Computed properties of NaAg3SnTe4 (P-43m)

NaAg3SnTe4 was derived from NaAg3TiTe4 (P-43m; itself a constructed crystal) by replacing Ti by Sn.

VASP relaxed the cell in r2SCAN, with PBE PAW potentials (Na_pv, Ag, Sn_d, Te), a 500 eV cutoff, Gaussian smearing of 0.1 eV. That geometry also served for the hybrid HSE06 (VASP). A copy was also relaxed with PBEsol (VASP) and the machine-learned potential SevenNet-l3i5.

Computing times, on virtual CPUs of a shared Intel Xeon server
Method | k-points | One run
r2SCAN (VASP) | 5×5×5 | not given
r2SCAN (GPAW) | 5×5×5 | 7 min on 8 CPUs
PBEsol (VASP) | 5×5×5 | not given
sX-LDA (VASP) | 3×3×3 | not given
HSE06 (VASP) | 6×6×6 | not given
SevenNet-l3i5 | n/a | under 1 s on 1 CPU
One run is the wall time to compute the 9-atom cell from scratch, at fixed geometry with those k-points, plus any analysis of its bands, orbitals and charges, which differs between methods. HSE06 (VASP) takes its exact exchange from every second k-point along each axis.

A machine-learned potential finds that this structure, once disturbed, distorts and gains at least 65 meV per atom. Spin-orbit coupling is left out of the properties listed below, though the crystal holds Te.

data_NaAg3SnTe4
_symmetry_space_group_name_H-M 'P-43m'
_symmetry_Int_Tables_number 215
_cell_length_a 6.787
_cell_length_b 6.787
_cell_length_c 6.787
_cell_angle_alpha 90
_cell_angle_beta 90
_cell_angle_gamma 90
loop_
_atom_site_label
_atom_site_fract_x
_atom_site_fract_y
_atom_site_fract_z
Na1 0 0 0
Sn1 0.5 0.5 0.5
Ag1 0 0.5 0.5
Te1 0.2645 0.2645 0.2645

Na has 4 Te at 3.11 Å; Ag has 4 Te at 2.89 Å; Sn has 4 Te at 2.77 Å.

Property | r2SCAN | HSE06 | PBEsol | SevenNet-l3i5
Band gap (eV) | 0.00 | 0.38 | 0.00 | n/a
Formation energy (eV/atom) | −0.179 | n/a | −0.060 | −0.194
Volume per atom (Å³) | 34.73 | n/a | 32.82 | 35.67

It has no band gap in r2SCAN.

At 0 K, SevenNet-l3i5 finds a vibration that is very soft or unstable.